Relaxed structures from a DFT study of these cases:
- an O vacancy near the interface of amorphous Al2O3 on bixbyite In2O3(001)
- an O vacancy with added F near the interface of amorphous Al2O3 on bixbyite In2O3(001)

They can include metastable forms and reference structures, such as a clean host or a free molecule. Learned potentials proposed many of the starting structures, and made any amorphous part.

A periodic cell (Al44FIn48O138, charge -1), relaxed in r2SCAN:
231
Lattice="10.1571 0 0 0 10.1571 0 0 0 26.5713" pbc="T T T"
O 1.583 1.065 0.015
O 9.606 3.167 0.011
O 6.575 4.001 0.157
O 1.975 4.561 0.218
O 3.874 9.413 0.331
In 2.643 7.726 0.903
In 0.091 4.954 0.999
In 7.89 2.666 1.148
In 5.252 5.397 1.104
In 7.572 7.716 1.122
In 0.203 9.786 1.07
In 5.272 0.535 1.247
In 2.719 2.805 1.165
O 9.312 1.206 2.114
O 1.167 6.407 2.134
O 6.298 9.071 2.133
O 4.2 4.013 2.226
O 3.972 6.765 2.278
O 1.712 9.125 2.418
O 3.651 1.322 2.529
O 8.772 4.13 2.477
O 6.73 6.287 2.475
O 9.052 8.621 2.466
O 6.497 1.706 2.636
O 1.389 3.597 2.647
In 7.821 0.094 3.321
In 2.643 5.221 3.28
In 0.474 7.737 3.639
In 5.494 7.714 3.625
In 4.906 2.665 3.741
In 9.988 2.667 3.663
In 2.655 0.14 3.966
In 7.774 5.213 4.013
O 4.002 8.701 4.738
O 1.347 1.694 4.831
O 6.436 3.666 4.817
O 9.095 6.792 4.794
O 6.782 9.167 4.846
O 8.741 1.256 4.868
O 3.648 4.131 4.901
O 1.73 6.337 4.872
O 9.203 4.022 5.249
O 6.312 6.425 5.217
O 1.246 9.098 5.208
O 4.091 1.32 5.268
In 0.152 0.489 6.213
In 2.686 2.698 6.213
In 7.777 2.689 6.212
In 5.217 4.889 6.221
In 0.152 5.575 6.208
In 2.671 7.766 6.2
In 7.749 7.766 6.193
In 5.229 9.953 6.184
O 6.335 1.355 7.169
O 1.268 4.046 7.205
O 4.103 6.434 7.192
O 9.181 9.114 7.173
O 8.733 6.361 7.549
O 3.641 9.201 7.535
O 1.718 1.28 7.582
O 9.117 1.728 7.64
O 6.802 4.125 7.552
O 1.338 6.814 7.644
O 6.412 8.745 7.615
O 4.024 3.66 7.669
In 7.754 0.163 8.392
In 2.687 5.244 8.429
In 4.865 7.797 8.742
In 0.501 2.703 8.758
In 5.58 2.708 8.765
In 9.955 7.79 8.755
In 2.685 0.172 9.099
In 7.769 5.258 9.086
O 6.426 6.848 9.839
O 6.804 1.292 9.926
O 4.019 1.746 9.924
O 9.127 3.678 9.867
O 1.335 8.768 9.888
O 8.732 9.225 9.94
O 1.717 4.135 9.985
O 3.639 6.393 9.962
O 6.375 4.081 10.302
O 9.199 6.444 10.328
O 4.099 9.165 10.313
O 1.253 1.37 10.36
In 5.207 0.549 11.316
In 2.679 2.695 11.344
In 7.808 2.727 11.27
In 0.147 4.895 11.307
In 5.266 5.636 11.28
In 2.69 7.839 11.299
In 7.746 7.811 11.29
In 0.126 10.002 11.32
O 4.137 4.069 12.16
O 6.301 9.163 12.237
O 1.244 6.451 12.324
O 9.191 1.388 12.392
O 6.43 1.848 12.59
O 6.821 6.385 12.608
O 8.77 4.138 12.656
O 4.043 6.908 12.685
O 9.117 8.771 12.665
O 1.695 9.203 12.674
O 3.626 1.342 12.836
O 1.372 3.671 12.769
In 2.74 5.305 13.38
In 7.683 0.165 13.45
In 4.947 2.797 13.807
In 0.435 7.74 13.836
In 5.529 7.787 13.937
In 10.001 2.757 13.951
In 7.884 5.338 14.172
In 2.55 0.113 14.282
O 3.894 4.338 14.818
O 8.953 6.982 14.916
O 7.024 8.966 14.883
O 4.189 9.136 14.975
O 5.848 1.311 15.096
O 1.064 1.435 15.1
O 6.72 3.623 15.063
O 8.687 1.145 15.23
O 6.099 6.186 15.245
O 2.071 6.332 15.209
O 9.336 4.179 15.387
O 1.135 8.935 15.477
Al 7.275 2.062 15.789
Al 4.794 0.276 16.013
Al 8.034 8.087 15.974
Al 10.145 0.182 16.149
Al 5.979 4.761 16.227
O 3.366 1.269 16.26
Al 3.067 4.97 16.263
O 1.623 3.918 16.397
Al 1.686 7.375 16.677
Al 1.923 2.154 16.773
Al 0.075 4.813 16.763
O 9.164 9.037 16.963
O 4.615 4.143 17.179
O 0.196 6.516 17.283
O 6.965 7.66 17.325
O 5.779 0.033 17.412
O 7.396 4.96 17.384
O 0.657 1.118 17.549
O 7.34 2.214 17.543
O 3.009 6.235 17.531
O 1.477 8.52 18.079
Al 5.899 8.659 18.316
Al 8.013 3.604 18.431
O 9.78 4 18.359
Al 7.309 6.365 18.428
O 2.408 2.89 18.518
Al 9.88 8.117 18.522
O 4.22 8.321 18.464
Al 6.54 1.012 18.712
Al 4.125 3.308 18.665
Al 3.97 6.441 19.049
Al 0.743 0.755 19.299
O 5.813 6.538 19.331
Al 2.74 8.803 19.253
O 4.993 1.887 19.381
O 8.608 6.983 19.419
Al 1.086 3.676 19.49
O 9.614 9.694 19.533
O 6.753 9.533 19.558
O 6.924 4.001 19.733
O 2.461 0.31 19.762
O 4.193 4.672 19.762
O 7.706 1.532 20.021
O 0.309 2.235 20.22
O 2.948 7.34 20.284
F 0.563 7.701 20.3
O 1.706 4.924 20.538
Al 8.187 9.933 20.645
Al 5.907 5.3 20.726
Al 3.96 1.076 20.808
Al 6.56 2.605 20.958
Al 1.454 6.532 21.274
Al 8.531 6.849 21.256
O 3.123 2.524 21.531
Al 3.733 4.359 21.65
O 5.601 1.223 21.735
Al 9.395 2.318 21.679
O 7.294 5.74 21.741
O 4.529 6.056 21.695
O 3.784 9.52 21.739
O 5.525 3.848 21.82
O 7.843 8.448 21.765
O 9.175 0.574 22.029
O 9.968 6.147 22.024
O 7.867 3.013 22.109
Al 3.937 7.656 22.062
O 0.291 3.392 22.638
O 2.278 7.375 22.69
O 1.52 0.917 22.936
Al 1.971 2.797 22.976
Al 6.961 4.236 23.105
O 2.853 4.421 23.194
Al 2.96 10.08 23.182
Al 6.906 8.331 23.321
Al 0.017 0.054 23.39
Al 9.984 4.99 23.384
Al 5.723 1.183 23.485
O 5.175 7.837 23.486
O 0.102 8.55 23.938
O 6.902 10.039 23.992
O 4.098 0.894 24.115
O 6.19 2.715 24.186
O 8.447 4.697 24.162
O 6.109 5.385 24.169
O 7.932 7.402 24.406
Al 1.742 7.62 24.439
O 0.891 5.849 24.538
O 2.504 9.276 24.631
O 9.498 1.011 24.788
O 1.746 2.96 24.76
Al 4.88 6.468 24.813
Al 2.464 4.796 25.051
Al 7.495 5.816 25.234
O 3.16 6.759 25.29
Al 7.923 0.338 25.384
Al 9.444 7.772 25.377
Al 0.47 2.16 25.625
Al 5.355 3.222 25.646
Al 3.215 0.412 25.736
O 4.243 4.598 25.65
O 6.056 6.784 26.255
O 0.875 8.04 26.316
O 8.608 9.131 26.316
O 4.245 1.945 26.435
O 6.945 1.158 26.534
O 8.797 6.336 26.511

A periodic cell (Al44FIn48O138, charge +1), relaxed in HSE06:
231
Lattice="10.1571 0 0 0 10.1571 0 0 0 26.5713" pbc="T T T"
O 8.758 6.339 0.035
O 6.581 4.11 0.051
O 3.819 9.473 0.32
O 2.017 4.729 0.376
In 7.925 2.708 1.063
In 0.089 4.964 1.12
In 0.154 9.902 1.073
In 5.259 0.594 1.221
In 2.709 2.833 1.175
In 5.288 5.456 1.203
In 7.582 7.774 1.195
In 2.609 7.908 1.183
O 9.289 1.279 2.096
O 6.26 9.116 2.132
O 4.199 4.055 2.209
O 1.14 6.496 2.228
O 3.969 6.814 2.346
O 3.642 1.368 2.523
O 8.733 4.145 2.469
O 6.734 6.341 2.51
O 9.035 8.711 2.5
O 1.633 9.285 2.467
O 6.485 1.766 2.586
O 1.365 3.635 2.653
In 7.778 0.169 3.332
In 2.619 5.254 3.326
In 4.909 2.702 3.74
In 9.97 2.695 3.687
In 0.419 7.81 3.718
In 5.504 7.779 3.687
In 2.658 0.216 4.022
In 7.765 5.233 4.048
O 6.43 3.692 4.822
O 9.068 6.815 4.815
O 3.981 8.75 4.751
O 8.736 1.293 4.861
O 1.336 1.738 4.852
O 3.647 4.153 4.894
O 1.709 6.373 4.907
O 6.77 9.207 4.856
O 9.194 4.053 5.248
O 6.303 6.452 5.231
O 1.247 9.139 5.23
O 4.097 1.362 5.271
In 0.144 0.519 6.234
In 2.684 2.729 6.235
In 7.771 2.712 6.228
In 5.211 4.911 6.237
In 0.146 5.594 6.235
In 2.666 7.79 6.224
In 7.737 7.789 6.221
In 5.219 9.986 6.213
O 6.34 1.373 7.176
O 1.266 4.064 7.218
O 4.094 6.45 7.201
O 9.176 9.131 7.175
O 3.644 9.214 7.546
O 1.721 1.295 7.591
O 9.117 1.742 7.635
O 6.795 4.138 7.553
O 8.731 6.376 7.557
O 6.404 8.767 7.624
O 4.026 3.679 7.67
O 1.336 6.828 7.658
In 7.759 0.174 8.396
In 2.682 5.258 8.438
In 0.507 2.708 8.767
In 5.577 2.715 8.767
In 4.868 7.798 8.751
In 9.955 7.797 8.761
In 2.684 0.172 9.11
In 7.779 5.252 9.088
O 6.426 6.83 9.83
O 6.805 1.294 9.922
O 4.031 1.736 9.93
O 9.131 3.677 9.86
O 1.34 8.762 9.906
O 8.736 9.221 9.933
O 1.724 4.132 9.994
O 3.646 6.387 9.968
O 6.378 4.069 10.297
O 9.213 6.44 10.326
O 4.091 9.155 10.318
O 1.265 1.366 10.364
In 5.221 0.527 11.299
In 2.696 2.688 11.341
In 7.806 2.717 11.257
In 0.166 4.895 11.302
In 5.266 5.612 11.269
In 2.695 7.819 11.306
In 7.751 7.79 11.267
In 0.137 9.99 11.304
O 4.152 4.043 12.186
O 6.312 9.134 12.213
O 9.198 1.367 12.373
O 1.264 6.426 12.375
O 6.449 1.8 12.598
O 8.788 4.116 12.609
O 6.825 6.364 12.588
O 9.124 8.761 12.645
O 4.048 6.875 12.683
O 1.69 9.18 12.693
O 3.638 1.313 12.842
O 1.411 3.654 12.78
In 7.699 0.122 13.408
In 2.778 5.276 13.41
In 4.959 2.735 13.799
In 0.429 7.746 13.823
In 10.023 2.709 13.884
In 5.55 7.745 13.9
In 7.912 5.308 14.123
In 2.592 0.059 14.275
O 4.029 4.365 14.851
O 8.956 6.971 14.873
O 7.003 8.961 14.866
O 6.747 3.552 15.014
O 4.191 9.041 14.971
O 1.065 1.369 15.083
O 8.695 1.091 15.205
O 5.817 1.246 15.152
O 6.194 6.179 15.242
O 9.39 4.156 15.268
O 2.145 6.232 15.291
O 1.178 8.85 15.531
Al 7.268 1.988 15.746
Al 8.004 8.049 15.918
Al 4.8 0.15 16.031
Al 10.15 0.135 16.099
Al 5.936 4.699 16.117
O 3.368 1.166 16.23
Al 3.106 4.925 16.291
O 1.662 3.848 16.408
Al 1.92 2.039 16.713
Al 0.09 4.749 16.656
Al 1.727 7.283 16.718
O 9.164 9 16.918
O 4.644 4.049 17.164
O 0.175 6.448 17.218
O 7.41 4.842 17.297
O 7.049 7.639 17.351
O 0.66 0.997 17.54
O 7.267 2.04 17.515
O 5.586 9.935 17.54
O 3.124 6.199 17.597
O 9.706 3.822 18.164
Al 7.951 3.466 18.322
Al 7.503 6.266 18.3
O 1.48 8.309 18.255
O 2.41 2.695 18.445
Al 9.831 8.082 18.372
Al 4.116 3.118 18.541
Al 5.864 8.415 18.477
Al 6.517 0.828 18.703
Al 4.092 6.243 19.139
O 5.964 6.367 19.128
O 4.177 8.104 19.061
Al 0.989 3.505 19.221
Al 0.751 0.662 19.294
O 4.996 1.774 19.369
O 8.765 6.914 19.412
Al 2.619 8.733 19.519
O 6.806 9.391 19.594
O 9.71 9.502 19.605
O 6.948 3.898 19.695
O 4.176 4.451 19.695
O 2.471 0.288 19.766
O 7.699 1.421 19.998
O 1.522 4.894 20.023
O 0.277 2.16 20.167
Al 6.028 5.262 20.618
Al 8.243 9.867 20.671
Al 4.007 0.985 20.776
O 2.009 7.5 20.771
Al 6.572 2.54 20.91
O 4.496 6.349 21.054
Al 8.581 6.81 21.244
Al 3.786 4.064 21.41
Al 1.511 5.823 21.45
Al 9.349 2.311 21.628
O 3.116 2.383 21.598
O 5.6 1.234 21.73
O 7.321 5.724 21.698
O 3.833 9.508 21.712
O 5.508 3.923 21.783
O 7.929 8.392 21.806
O 9.158 0.595 22.038
O 10.015 6.113 22.033
O 7.819 2.991 22.081
Al 4.209 7.764 22.057
F 1.304 9.561 22.132
O 2.414 7.348 22.189
O 0.186 3.49 22.533
O 2.542 4.688 22.483
Al 1.853 2.964 22.92
Al 2.755 0.032 23.068
Al 6.955 4.171 23.134
Al 0.075 0.053 23.361
O 1.462 1.286 23.444
O 5.284 7.721 23.433
Al 7.001 8.287 23.367
Al 5.698 1.141 23.485
Al 9.916 5.013 23.491
O 4.059 0.871 24.041
O 6.886 9.997 24.005
O 6.135 2.708 24.146
O 6.1 5.342 24.143
O 0.05 8.579 24.097
O 8.404 4.635 24.223
O 7.922 7.307 24.471
O 2.518 9.282 24.535
O 0.772 6.022 24.597
O 1.655 3.456 24.653
Al 1.626 7.781 24.702
O 9.456 1.043 24.781
Al 4.852 6.366 24.82
O 3.101 6.742 24.954
Al 2.354 5.036 25.26
Al 7.425 5.72 25.347
Al 7.934 0.342 25.379
Al 0.518 2.249 25.436
O 4.152 4.642 25.489
Al 9.386 7.716 25.453
Al 5.309 3.294 25.588
Al 3.213 0.443 25.653
O 5.965 6.753 26.259
O 8.601 9.133 26.35
O 1.633 1.205 26.446
O 4.246 2.016 26.394
O 0.933 8.084 26.413
O 6.952 1.192 26.51
O 9.695 3.213 26.543

A periodic cell (Al44FIn48O138, net moment 1 μB), relaxed in HSE06:
231
Lattice="10.1571 0 0 0 10.1571 0 0 0 26.5713" pbc="T T T"
O 9.609 3.223 0.001
O 6.466 4.006 0.187
O 1.967 4.499 0.278
O 3.891 9.5 0.36
In 2.7 7.788 0.957
In 7.89 2.693 1.129
In 0.102 4.951 1.098
In 0.234 9.848 1.087
In 7.631 7.763 1.16
In 5.309 0.582 1.255
In 2.727 2.791 1.252
In 5.372 5.444 1.286
O 9.328 1.247 2.111
O 1.21 6.437 2.148
O 6.329 9.1 2.139
O 4.205 4.052 2.249
O 4.021 6.802 2.34
O 1.733 9.174 2.42
O 8.754 4.136 2.49
O 6.814 6.353 2.54
O 9.092 8.673 2.486
O 3.677 1.346 2.558
O 6.511 1.736 2.637
O 1.384 3.634 2.693
In 7.837 0.129 3.335
In 2.663 5.249 3.324
In 9.99 2.678 3.694
In 0.494 7.761 3.657
In 5.534 7.773 3.678
In 4.925 2.684 3.773
In 2.676 0.159 4.001
In 7.803 5.227 4.071
O 1.358 1.701 4.841
O 6.451 3.686 4.832
O 9.117 6.81 4.809
O 4.015 8.73 4.764
O 8.755 1.278 4.873
O 3.666 4.139 4.917
O 1.738 6.361 4.885
O 6.799 9.194 4.86
O 6.327 6.442 5.241
O 1.262 9.113 5.21
O 4.107 1.338 5.284
O 9.213 4.035 5.266
In 0.161 0.496 6.227
In 2.692 2.708 6.233
In 7.783 2.698 6.235
In 5.225 4.905 6.245
In 0.164 5.59 6.228
In 2.678 7.78 6.221
In 7.761 7.782 6.215
In 5.234 9.969 6.214
O 6.346 1.364 7.182
O 1.274 4.051 7.207
O 4.099 6.441 7.2
O 9.187 9.122 7.176
O 3.646 9.207 7.546
O 1.72 1.285 7.586
O 9.122 1.725 7.639
O 6.799 4.125 7.558
O 8.735 6.363 7.554
O 1.338 6.818 7.647
O 6.412 8.756 7.623
O 4.029 3.669 7.677
In 7.757 0.168 8.403
In 2.683 5.245 8.436
In 0.499 2.705 8.763
In 5.573 2.705 8.775
In 4.863 7.798 8.752
In 9.948 7.785 8.762
In 2.676 0.167 9.107
In 7.767 5.248 9.091
O 6.411 6.824 9.83
O 6.79 1.287 9.934
O 4.015 1.732 9.928
O 9.113 3.665 9.86
O 1.325 8.763 9.885
O 8.722 9.21 9.928
O 1.707 4.128 9.98
O 3.631 6.39 9.958
O 6.365 4.067 10.297
O 9.186 6.434 10.325
O 4.081 9.155 10.315
O 1.25 1.363 10.351
In 5.191 0.537 11.32
In 2.673 2.682 11.341
In 7.778 2.712 11.274
In 0.133 4.878 11.295
In 5.239 5.607 11.269
In 2.674 7.825 11.296
In 7.722 7.792 11.273
In 0.115 9.998 11.301
O 4.123 4.042 12.16
O 6.287 9.142 12.213
O 1.226 6.43 12.33
O 9.168 1.37 12.363
O 6.411 1.814 12.629
O 8.748 4.118 12.619
O 6.78 6.365 12.59
O 9.089 8.774 12.63
O 1.351 3.647 12.747
O 4.015 6.878 12.674
O 1.671 9.188 12.659
O 3.613 1.312 12.839
In 7.667 0.129 13.425
In 2.721 5.276 13.371
In 4.908 2.741 13.844
In 0.384 7.735 13.792
In 9.986 2.718 13.906
In 5.504 7.755 13.906
In 7.861 5.305 14.126
In 2.56 0.054 14.278
O 3.854 4.298 14.8
O 8.884 6.981 14.82
O 6.948 8.967 14.872
O 4.168 9.055 14.974
O 1.033 1.372 15.072
O 6.691 3.602 15.062
O 8.653 1.14 15.171
O 5.78 1.278 15.215
O 2.068 6.252 15.229
O 9.323 4.15 15.306
O 6.144 6.208 15.269
O 1.121 8.872 15.438
Al 7.243 2.034 15.772
Al 7.937 8.027 15.925
Al 10.117 0.147 16.047
Al 4.777 0.141 16.078
O 3.314 1.137 16.232
Al 5.99 4.77 16.227
Al 3.016 4.906 16.262
O 1.587 3.816 16.378
Al 1.902 2.05 16.745
Al 0.055 4.766 16.674
Al 1.618 7.295 16.659
O 9.118 9.03 16.823
O 4.608 4.117 17.118
O 0.046 6.499 17.15
O 7.418 4.905 17.369
O 7.079 7.644 17.428
O 0.575 1.045 17.528
O 7.32 2.095 17.54
O 2.747 6.07 17.608
O 5.577 9.938 17.588
O 1.386 8.468 18.061
O 9.77 3.929 18.253
Al 9.766 8.082 18.296
Al 8.003 3.525 18.379
Al 7.548 6.303 18.444
O 2.462 2.757 18.46
Al 4.172 3.24 18.575
Al 5.806 8.315 18.615
Al 6.507 0.867 18.714
O 4.096 7.877 18.849
Al 0.287 0.679 19.228
O 3.455 0.22 19.331
Al 1.087 3.58 19.312
Al 3.308 6.208 19.338
Al 2.604 8.738 19.333
O 5.195 2.014 19.447
O 9.34 9.496 19.447
O 6.223 6.663 19.477
O 8.907 6.879 19.457
O 7.045 4.029 19.741
O 4.278 4.612 19.659
O 6.563 9.499 19.734
O 7.742 1.466 20.014
O 0.223 2.216 20.12
O 1.844 4.884 20.207
F 1.517 10.017 20.192
O 2.185 7.325 20.323
Al 5.956 5.39 20.663
Al 8.066 9.842 20.704
Al 4.209 1.018 20.832
Al 6.552 2.641 20.874
O 4.344 6.256 21.291
Al 8.584 6.782 21.262
Al 3.744 4.239 21.417
O 3.188 2.427 21.505
Al 9.281 2.281 21.576
Al 1.69 6.158 21.624
O 5.706 1.237 21.783
O 5.493 3.951 21.778
O 7.324 5.71 21.805
O 7.871 8.367 21.811
O 3.771 9.53 21.799
O 9.179 0.531 21.985
O 10.079 6.127 22.008
O 7.797 2.985 22.105
Al 4.001 7.727 22.217
O 0.184 3.389 22.497
O 2.514 4.65 22.639
Al 1.867 2.86 22.804
O 2.418 7.343 22.876
O 1.502 1.002 22.962
Al 6.982 4.258 23.104
Al 2.96 0.048 23.201
Al 0.017 0.091 23.387
Al 10.001 4.96 23.402
Al 6.951 8.293 23.372
Al 5.792 1.211 23.529
O 5.233 7.749 23.525
O 0.14 8.596 23.967
O 6.934 10.024 24.015
O 4.148 0.958 24.126
O 6.211 2.759 24.198
O 8.478 4.699 24.183
O 6.161 5.395 24.209
O 7.982 7.409 24.464
Al 1.796 7.727 24.547
O 1.679 3.172 24.592
O 0.901 5.877 24.563
O 2.539 9.377 24.648
O 9.513 1.071 24.776
Al 4.859 6.371 24.911
Al 2.342 4.876 25.177
O 4.122 4.604 25.294
Al 7.535 5.832 25.267
Al 7.966 0.358 25.399
Al 9.489 7.802 25.413
O 3.167 6.834 25.483
Al 0.495 2.268 25.572
Al 5.288 3.298 25.592
Al 3.256 0.494 25.754
O 6.055 6.733 26.315
O 0.918 8.098 26.332
O 8.656 9.166 26.339
O 4.242 2.025 26.444
O 1.615 1.189 26.533
O 6.977 1.169 26.54
O 8.826 6.361 26.559

A periodic cell (Al44FIn48O138, charge -1), relaxed in HSE06:
231
Lattice="10.1571 0 0 0 10.1571 0 0 0 26.5713" pbc="T T T"
O 1.563 1.066 0.027
O 9.582 3.156 0.027
O 6.516 3.946 0.22
O 1.952 4.522 0.217
O 3.853 9.42 0.352
In 2.634 7.731 0.916
In 0.083 4.935 1.012
In 5.254 5.389 1.129
In 7.57 7.71 1.135
In 0.192 9.784 1.091
In 7.875 2.646 1.163
In 2.71 2.796 1.185
In 5.261 0.527 1.257
O 9.299 1.197 2.134
O 1.155 6.39 2.145
O 6.29 9.059 2.141
O 4.178 4.014 2.244
O 3.962 6.758 2.28
O 1.695 9.119 2.435
O 3.643 1.316 2.546
O 8.762 4.116 2.49
O 6.726 6.287 2.49
O 9.042 8.618 2.482
O 6.48 1.684 2.653
O 1.38 3.587 2.663
In 7.808 0.087 3.334
In 2.629 5.212 3.29
In 0.465 7.725 3.646
In 5.488 7.711 3.633
In 4.895 2.66 3.749
In 9.979 2.659 3.675
In 2.648 0.132 3.979
In 7.768 5.204 4.023
O 3.998 8.695 4.747
O 1.339 1.684 4.843
O 6.427 3.661 4.825
O 9.089 6.782 4.805
O 8.736 1.251 4.877
O 3.642 4.122 4.913
O 1.72 6.332 4.878
O 6.774 9.159 4.856
O 6.306 6.418 5.222
O 1.243 9.091 5.215
O 4.084 1.313 5.277
O 9.192 4.018 5.258
In 0.145 0.483 6.219
In 2.68 2.691 6.222
In 7.769 2.683 6.217
In 5.209 4.883 6.226
In 0.144 5.568 6.215
In 2.664 7.76 6.204
In 7.741 7.76 6.199
In 5.223 9.948 6.191
O 6.333 1.349 7.174
O 1.264 4.041 7.212
O 4.092 6.427 7.198
O 9.171 9.109 7.177
O 3.636 9.192 7.541
O 1.71 1.277 7.59
O 9.113 1.721 7.643
O 6.793 4.118 7.557
O 8.727 6.358 7.555
O 1.329 6.806 7.645
O 6.403 8.742 7.618
O 4.02 3.658 7.675
In 7.748 0.16 8.392
In 2.68 5.24 8.431
In 4.857 7.792 8.743
In 0.494 2.699 8.761
In 5.576 2.705 8.767
In 9.948 7.785 8.756
In 2.679 0.167 9.103
In 7.763 5.253 9.088
O 6.416 6.84 9.839
O 6.799 1.295 9.922
O 4.016 1.74 9.929
O 9.121 3.675 9.872
O 1.327 8.765 9.89
O 8.727 9.218 9.934
O 1.707 4.132 9.986
O 3.633 6.393 9.962
O 6.37 4.08 10.301
O 9.192 6.439 10.326
O 4.089 9.163 10.313
O 1.25 1.368 10.36
In 5.204 0.547 11.312
In 2.674 2.696 11.343
In 7.798 2.728 11.272
In 0.142 4.894 11.309
In 5.258 5.632 11.279
In 2.685 7.836 11.3
In 7.737 7.807 11.284
In 0.119 10.002 11.312
O 4.128 4.071 12.163
O 6.304 9.167 12.228
O 1.242 6.447 12.338
O 9.179 1.385 12.389
O 6.421 1.843 12.585
O 6.812 6.384 12.601
O 9.11 8.774 12.647
O 8.767 4.136 12.653
O 4.038 6.903 12.683
O 1.685 9.203 12.667
O 3.618 1.345 12.834
O 1.367 3.671 12.765
In 7.679 0.161 13.445
In 2.74 5.302 13.389
In 4.938 2.787 13.804
In 0.414 7.749 13.82
In 9.999 2.751 13.944
In 5.528 7.78 13.931
In 7.878 5.33 14.169
In 2.543 0.105 14.275
O 3.899 4.331 14.821
O 8.944 6.977 14.895
O 7.022 8.955 14.868
O 4.193 9.144 14.95
O 5.839 1.317 15.099
O 1.049 1.417 15.088
O 6.716 3.618 15.064
O 8.674 1.135 15.226
O 6.105 6.177 15.236
O 2.084 6.306 15.223
O 9.335 4.168 15.375
O 1.127 8.916 15.459
Al 7.269 2.057 15.792
Al 4.785 0.275 16.004
Al 8.025 8.073 15.965
Al 10.143 0.165 16.14
O 3.349 1.256 16.239
Al 5.964 4.753 16.22
Al 3.06 4.956 16.269
O 1.617 3.898 16.396
Al 1.675 7.344 16.679
Al 1.916 2.138 16.77
Al 0.069 4.793 16.756
O 9.161 9.018 16.951
O 4.606 4.133 17.182
O 0.183 6.495 17.271
O 6.953 7.658 17.321
O 5.754 0.035 17.414
O 7.376 4.954 17.388
O 0.658 1.096 17.541
O 7.332 2.204 17.547
O 2.998 6.215 17.544
O 1.468 8.5 18.07
Al 5.885 8.66 18.308
Al 7.997 3.601 18.428
O 9.766 3.986 18.351
Al 7.295 6.363 18.425
O 2.398 2.875 18.516
Al 9.869 8.11 18.515
O 4.213 8.303 18.471
Al 6.524 1.008 18.719
Al 4.113 3.299 18.671
Al 3.961 6.428 19.06
Al 2.727 8.784 19.249
Al 0.737 0.743 19.294
O 5.803 6.518 19.33
O 4.978 1.878 19.389
O 8.595 6.98 19.413
Al 1.073 3.664 19.486
O 6.747 9.527 19.547
O 9.607 9.684 19.526
O 6.915 3.981 19.739
O 2.45 0.289 19.762
O 4.182 4.657 19.77
O 7.69 1.516 20.036
O 0.294 2.223 20.211
O 2.938 7.332 20.288
F 0.556 7.686 20.288
O 1.688 4.917 20.527
Al 8.18 9.923 20.642
Al 5.899 5.286 20.727
Al 3.945 1.067 20.818
Al 6.546 2.595 20.968
Al 1.447 6.523 21.269
Al 8.518 6.844 21.252
O 3.108 2.515 21.534
O 5.58 1.221 21.747
Al 9.378 2.304 21.673
Al 3.726 4.348 21.654
O 7.288 5.729 21.735
O 4.516 6.047 21.689
O 5.517 3.843 21.829
O 7.825 8.442 21.764
O 3.771 9.514 21.753
O 9.174 0.56 22.028
O 9.959 6.148 22.019
O 7.853 2.996 22.121
Al 3.926 7.645 22.075
O 0.273 3.389 22.623
O 2.268 7.365 22.691
O 1.511 0.912 22.947
Al 1.949 2.792 22.972
Al 6.957 4.23 23.111
O 2.835 4.409 23.191
Al 2.952 10.079 23.195
Al 6.888 8.333 23.323
Al 0.009 0.053 23.401
Al 9.983 4.99 23.376
Al 5.707 1.186 23.496
O 5.167 7.816 23.492
O 0.104 8.55 23.955
O 6.884 10.039 23.999
O 4.086 0.891 24.131
O 6.174 2.713 24.205
O 8.445 4.711 24.157
O 6.115 5.383 24.177
O 7.93 7.429 24.412
Al 1.741 7.612 24.442
O 0.889 5.844 24.535
O 2.499 9.271 24.64
O 9.482 1.005 24.797
O 1.711 2.959 24.751
Al 4.865 6.432 24.834
Al 2.442 4.781 25.052
Al 7.502 5.851 25.213
O 3.15 6.758 25.308
Al 7.909 0.328 25.393
Al 9.446 7.785 25.395
Al 0.453 2.159 25.636
O 4.231 4.603 25.636
Al 3.197 0.411 25.748
Al 5.33 3.214 25.661
O 6.057 6.758 26.267
O 0.869 8.047 26.34
O 8.603 9.132 26.335
O 4.22 1.94 26.45
O 8.792 6.341 26.512
O 6.934 1.135 26.553
